Sc2Hf6AsP3 (Amm2)

This crystal was built from ScTi3As2 (I4mm; itself a constructed crystal) by replacing 75% of the As by P in an ordered pattern, then replacing Ti by Hf.

VASP relaxed the cell in r2SCAN, with PBE PAW potentials (P, Sc_sv, As, Hf_pv), a 450 eV cutoff, Gaussian smearing of 0.1 eV. A copy was also relaxed with PBEsol (VASP) and the machine-learned potential PET-OMAD-S.

Computing times, on virtual CPUs of a shared Intel Xeon server
Method | k-points | One run
r2SCAN (VASP) | 7×7×7 | 3.2 min on 6 CPUs
PBEsol (VASP) | 7×7×7 | 4.5 min on 2 CPUs
LAK (VASP) | 7×7×7 | 6 min on 4 CPUs
TM (VASP) | 7×7×7 | 5 min on 4 CPUs
PET-OMAD-S | n/a | under 1 s on 1 CPU
One run is the wall time to compute the 12-atom cell from scratch, at fixed geometry with those k-points, plus any analysis of its bands, orbitals and charges, which differs between methods.

The formation energy's elemental references include orthorhombic P. The density of states is a broadened average over interpolated bands, and can be 20% or more from the value at the Fermi level itself.

{"space_group": "Amm2 (No. 38)", "abc_angstrom": [5.469, 5.468, 14.728], "angles": [90, 90, 90], "sites": [["Sc", "2a", 0, 0, 0.0015], ["Sc", "2b", 0.5, 0, 0.5017], ["Hf", "2b", 0.5, 0, 0.1443], ["Hf", "2a", 0, 0, 0.6412], ["Hf", "8f", 0.2491, 0.2491, 0.3182], ["P", "2a", 0, 0, 0.4559], ["As", "2b", 0.5, 0, 0.9583], ["P", "2a", 0, 0, 0.1837], ["P", "2b", 0.5, 0, 0.6843]]}

Method | Formation energy (eV/atom) | Volume per atom (Å³) | Bulk modulus (GPa) | Density of states within 0.4 eV of E_F (states/eV per atom)
r2SCAN | −0.960 | 18.35 | n/a | 0.60
PBEsol | −0.956 | 17.85 | n/a | 0.61
PET-OMAD-S | −0.948 | 18.00 | 128 | n/a

It has no band gap in r2SCAN, and the states at the Fermi level are mainly Hf d.

At 0 K, PET-OMAD-S finds no imaginary vibration in a supercell of 48 atoms.